Relaxed structures from a DFT study of O2 adsorbed on Ir(111) precovered with 1.9 (MeCp) per nm²

They can include metastable forms and reference structures, such as a clean host or a free molecule. Learned potentials proposed many of the starting structures, and made any amorphous part.

A slab (C18H21Ir150), relaxed in rev-vdW-DF2 with the first 100 atoms held:
189
Lattice="13.643 0 0 -6.8215 11.8152 0 0 0 27.5" pbc="T T F"
Ir 1.364 0.788 6
Ir 4.093 0.788 6
Ir 6.821 0.788 6
Ir 9.55 0.788 6
Ir 12.279 0.788 6
Ir 0 3.151 6
Ir 2.729 3.151 6
Ir 5.457 3.151 6
Ir 8.186 3.151 6
Ir 10.914 3.151 6
Ir -1.364 5.514 6
Ir 1.364 5.514 6
Ir 4.093 5.514 6
Ir 6.822 5.514 6
Ir 9.55 5.514 6
Ir -2.729 7.877 6
Ir 0 7.877 6
Ir 2.729 7.877 6
Ir 5.457 7.877 6
Ir 8.186 7.877 6
Ir -4.093 10.24 6
Ir -1.364 10.24 6
Ir 1.364 10.24 6
Ir 4.093 10.24 6
Ir 6.822 10.24 6
Ir 0 0 8.228
Ir 2.729 0 8.228
Ir 5.457 0 8.228
Ir 8.186 0 8.228
Ir 10.914 0 8.228
Ir -1.364 2.363 8.228
Ir 1.364 2.363 8.228
Ir 4.093 2.363 8.228
Ir 6.822 2.363 8.228
Ir 9.55 2.363 8.228
Ir -2.729 4.726 8.228
Ir 0 4.726 8.228
Ir 2.729 4.726 8.228
Ir 5.457 4.726 8.228
Ir 8.186 4.726 8.228
Ir -4.093 7.089 8.228
Ir -1.364 7.089 8.228
Ir 1.364 7.089 8.228
Ir 4.093 7.089 8.228
Ir 6.821 7.089 8.228
Ir -5.457 9.452 8.228
Ir -2.729 9.452 8.228
Ir 0 9.452 8.228
Ir 2.729 9.452 8.228
Ir 5.457 9.452 8.228
Ir 0 1.575 10.456
Ir 2.729 1.575 10.456
Ir 5.457 1.575 10.456
Ir 8.186 1.575 10.456
Ir 10.914 1.575 10.456
Ir -1.364 3.938 10.456
Ir 1.364 3.938 10.456
Ir 4.093 3.938 10.456
Ir 6.822 3.938 10.456
Ir 9.55 3.938 10.456
Ir -2.729 6.301 10.456
Ir 0 6.301 10.456
Ir 2.729 6.301 10.456
Ir 5.457 6.301 10.456
Ir 8.186 6.301 10.456
Ir -4.093 8.665 10.456
Ir -1.364 8.665 10.456
Ir 1.364 8.665 10.456
Ir 4.093 8.665 10.456
Ir 6.821 8.665 10.456
Ir -5.457 11.027 10.456
Ir -2.729 11.027 10.456
Ir 0 11.027 10.456
Ir 2.729 11.027 10.456
Ir 5.457 11.027 10.456
Ir 1.364 0.788 12.684
Ir 4.093 0.788 12.684
Ir 6.821 0.788 12.684
Ir 9.55 0.788 12.684
Ir 12.279 0.788 12.684
Ir 0 3.151 12.684
Ir 2.729 3.151 12.684
Ir 5.457 3.151 12.684
Ir 8.186 3.151 12.684
Ir 10.914 3.151 12.684
Ir -1.364 5.514 12.684
Ir 1.364 5.514 12.684
Ir 4.093 5.514 12.684
Ir 6.822 5.514 12.684
Ir 9.55 5.514 12.684
Ir -2.729 7.877 12.684
Ir 0 7.877 12.684
Ir 2.729 7.877 12.684
Ir 5.457 7.877 12.684
Ir 8.186 7.877 12.684
Ir -4.093 10.24 12.684
Ir -1.364 10.24 12.684
Ir 1.364 10.24 12.684
Ir 4.093 10.24 12.684
Ir 6.822 10.24 12.684
Ir 5.455 0.001 14.894
Ir 8.186 -0.001 14.892
Ir -1.356 2.359 14.905
Ir 1.363 2.358 14.902
Ir 4.091 2.377 14.91
Ir 6.819 2.38 14.904
Ir 9.552 2.365 14.892
Ir -2.727 4.742 14.909
Ir -0.001 4.741 14.91
Ir 2.739 4.714 14.914
Ir 5.456 4.721 14.912
Ir 8.177 4.716 14.908
Ir -4.084 7.076 14.916
Ir -1.363 7.083 14.914
Ir 1.355 7.074 14.915
Ir 4.103 7.082 14.904
Ir 6.816 7.086 14.906
Ir -2.727 9.442 14.897
Ir -0.006 9.439 14.898
Ir 2.731 9.448 14.892
Ir -5.456 9.464 14.908
Ir 5.464 9.462 14.902
Ir -6.819 11.809 14.912
Ir -4.107 11.801 14.915
Ir 4.109 11.8 14.911
Ir 5.464 1.532 17.045
Ir 6.819 8.639 17.049
Ir 2.74 1.579 17.057
Ir 8.2 1.56 17.069
Ir 10.882 1.589 17.054
Ir -1.37 3.909 17.051
Ir 1.365 3.927 17.067
Ir 9.547 3.911 17.07
Ir 2.718 6.315 17.056
Ir 8.196 6.309 17.054
Ir -4.103 8.671 17.05
Ir -1.363 8.696 17.146
Ir 1.397 8.685 17.057
Ir 4.076 8.664 17.069
Ir -2.71 11.026 17.067
Ir 0.004 11.038 17.078
Ir 2.707 11.02 17.076
Ir 0.001 1.603 17.154
Ir 5.457 6.329 17.166
Ir 4.068 3.931 17.272
Ir 6.848 3.929 17.27
Ir -2.752 6.295 17.276
Ir 0.026 6.303 17.273
Ir -5.432 11.02 17.277
Ir 5.425 11.025 17.263
C 0.008 1.033 19.212
C 5.457 5.741 19.22
C -1.373 8.149 19.211
C 1.183 0.095 19.263
C 12.458 0.118 19.254
C 4.718 3.443 19.308
C 6.208 3.446 19.307
C 4.275 4.81 19.265
C 6.643 4.816 19.264
C -2.096 5.846 19.313
C -0.605 5.861 19.314
C -2.548 7.211 19.261
C -0.181 7.234 19.259
C 7.55 10.546 19.311
C 6.06 10.562 19.307
H 2.138 0.425 19.68
H 11.505 0.47 19.656
H 4.151 2.622 19.748
H 6.785 2.628 19.741
H 3.323 5.149 19.68
H 7.595 5.159 19.675
H -3.503 7.545 19.674
H 0.771 7.59 19.659
H -2.661 5.026 19.76
H -0.024 5.058 19.766
H -5.529 9.725 19.757
H 5.475 9.757 19.75
H -2.275 9.933 20.046
H -0.881 2.802 20.084
H 0.903 2.81 20.066
H 4.571 7.518 20.086
H 6.354 7.502 20.099
H -0.5 9.945 20.055
C 0.015 2.174 20.209
C 5.456 6.877 20.223
C -1.383 9.304 20.193
H 0.026 1.784 21.245
H -1.386 8.925 21.233
H 5.447 6.483 21.257
